Relaxed crystal structures

YbMgAg (Pnma), relaxed in r2SCAN:
{"group": "Pnma", "cell": {"a": 7.396, "b": 4.412, "c": 8.769}, "sites": [["Yb", "4c", 0.0372, 0.25, 0.6754], ["Mg", "4c", 0.1377, 0.25, 0.0586], ["Ag", "4c", 0.2602, 0.25, 0.3702]]}

YbLuMg2 (Fm-3m), relaxed in r2SCAN:
{"group": "Fm-3m", "cell": {"a": 7.569}, "sites": [["Yb", "4a", 0, 0, 0], ["Lu", "4b", 0.5, 0.5, 0.5], ["Mg", "8c", 0.25, 0.25, 0.25]]}

Yb3Mg3Ga2Ge (P-62m), relaxed in r2SCAN:
{"group": "P-62m", "cell": {"a": 7.489, "c": 4.218}, "sites": [["Yb", "3f", 0.5864, 0, 0], ["Mg", "3g", 0.2447, 0, 0.5], ["Ga", "2d", "1/3", "2/3", 0.5], ["Ge", "1a", 0, 0, 0]]}

Yb3Mg3GaAl2 (P-62m), relaxed in r2SCAN:
{"group": "P-62m", "cell": {"a": 7.533, "c": 4.353}, "sites": [["Yb", "3f", 0.5845, 0, 0], ["Mg", "3g", 0.2405, 0, 0.5], ["Al", "2d", "1/3", "2/3", 0.5], ["Ga", "1a", 0, 0, 0]]}

Yb3Mg3Al2Sn (P-62m), relaxed in r2SCAN:
{"group": "P-62m", "cell": {"a": 7.561, "c": 4.512}, "sites": [["Yb", "3f", 0.5721, 0, 0], ["Mg", "3g", 0.2489, 0, 0.5], ["Al", "2d", "1/3", "2/3", 0.5], ["Sn", "1a", 0, 0, 0]]}

YbMgGa (Pnma), relaxed in r2SCAN:
{"group": "Pnma", "cell": {"a": 7.432, "b": 4.427, "c": 8.422}, "sites": [["Yb", "4c", 0.0204, 0.25, 0.6794], ["Mg", "4c", 0.1458, 0.25, 0.0592], ["Ga", "4c", 0.2669, 0.25, 0.3774]]}

Yb4Mg3Ga (Im-3m), relaxed in r2SCAN:
{"group": "Im-3m", "cell": {"a": 7.522}, "sites": [["Yb", "8c", 0.25, 0.25, 0.25], ["Mg", "6b", 0, 0.5, 0.5], ["Ga", "2a", 0, 0, 0]]}

Yb3Mg2Ga (P-3m1), relaxed in r2SCAN:
{"group": "P-3m1", "cell": {"a": 5.275, "c": 6.508}, "sites": [["Yb", "1b", 0, 0, 0.5], ["Yb", "2d", "1/3", "2/3", 0.1471], ["Mg", "2d", "1/3", "2/3", 0.6494], ["Ga", "1a", 0, 0, 0]]}

Yb4Mg3Al (Im-3m), relaxed in r2SCAN:
{"group": "Im-3m", "cell": {"a": 7.561}, "sites": [["Yb", "8c", 0.25, 0.25, 0.25], ["Mg", "6b", 0, 0.5, 0.5], ["Al", "2a", 0, 0, 0]]}

Yb3YMg3Al (R-3m), relaxed in r2SCAN:
{"group": "R-3m", "cell": {"a": 10.7, "c": 6.515}, "sites": [["Yb", "9d", 0.5, 0, 0.5], ["Y", "3b", 0, 0, 0.5], ["Mg", "9e", 0.5, 0, 0], ["Al", "3a", 0, 0, 0]]}

Yb3LuMg3Al (R-3m), relaxed in r2SCAN:
{"group": "R-3m", "cell": {"a": 10.618, "c": 6.46}, "sites": [["Yb", "9d", 0.5, 0, 0.5], ["Lu", "3b", 0, 0, 0.5], ["Mg", "9e", 0.5, 0, 0], ["Al", "3a", 0, 0, 0]]}
